Relaxed surfaces of Nb3CSi3W2 (P4/mmm)

Miller indices refer to the conventional cell with roughly a = 3.2 Å, c = 12.2 Å. A slab's termination, or an adsorbate's site, needn't be the most stable one. Unless it was free, the lattice is the bulk crystal's, which may come from another functional.

A (001) slab (2 C, 6 Nb, 6 Si and 4 W atoms), relaxed in r2SCAN+rVV10:
18
Lattice="4.3396 0 0 0 4.3396 0 0 0 28.475" pbc="T T F"
Si 0 0 7.771
W 2.17 0 8.986
W 0 2.17 8.986
Si 2.17 2.17 10.229
Si 0 0 10.358
Nb 2.17 0 11.955
Nb 0 2.17 11.955
Nb 0 0 14.232
C 2.17 0 14.237
C 0 2.17 14.237
Nb 2.17 2.17 14.243
Nb 2.17 0 16.52
Nb 0 2.17 16.52
Si 2.17 2.17 18.117
Si 0 0 18.246
W 2.17 0 19.489
W 0 2.17 19.489
Si 2.17 2.17 20.704

A (001) slab (1 C, 3 Nb, 3 Si and 2 W atoms), relaxed in r2SCAN+rVV10 with the first 3 atoms held:
9
Lattice="3.0686 0 0 0 3.0686 0 0 0 26.2228" pbc="T T F"
Si 0 0 11.985
W 1.534 1.534 13.452
Si 0 0 14.861
Nb 1.534 1.534 7.508
Si 0 0 9.09
W 1.534 1.534 10.505
Nb 1.534 1.534 16.589
Nb 0 0 18.816
C 1.534 1.534 18.953
